Relaxed surfaces of TlClO (Pmmn)

Miller indices refer to the conventional cell with roughly a = 3.8 Å, b = 4.3 Å, c = 9.1 Å. A slab's termination, or an adsorbate's site, needn't be the most stable one. Unless it was free, the lattice is the bulk crystal's, which may come from another functional.

A (001) slab (4 Cl, 4 O and 4 Tl atoms), relaxed in r2SCAN+rVV10:
12
Lattice="3.6836 0 0 0 4.2006 0 0 0 28.3096" pbc="T T F"
Cl 2.763 1.05 7.183
Tl 0.921 1.05 9.027
O 0.921 3.15 9.728
O 2.763 1.05 10.464
Tl 2.763 3.15 11.162
Cl 0.921 3.15 13.001
Cl 2.763 1.05 15.309
Tl 0.921 1.05 17.147
O 0.921 3.15 17.845
O 2.763 1.05 18.582
Tl 2.763 3.15 19.282
Cl 0.921 3.15 21.127

A (001) slab (6 Cl, 6 O and 6 Tl atoms), relaxed in r2SCAN+rVV10 with the first 6 atoms held:
18
Lattice="3.6836 0 0 0 4.2006 0 0 0 36.4101" pbc="T T F"
Cl 2.763 1.05 15.301
Tl 0.921 1.05 17.139
O 0.921 3.15 17.837
O 2.763 1.05 18.573
Tl 2.763 3.15 19.271
Cl 0.921 3.15 21.11
Cl 2.763 1.05 7.183
Tl 0.921 1.05 9.027
O 0.921 3.15 9.728
O 2.763 1.05 10.464
Tl 2.763 3.15 11.162
Cl 0.921 3.15 13.001
Cl 2.763 1.05 23.409
Tl 0.921 1.05 25.248
O 0.921 3.15 25.946
O 2.763 1.05 26.682
Tl 2.763 3.15 27.383
Cl 0.921 3.15 29.228
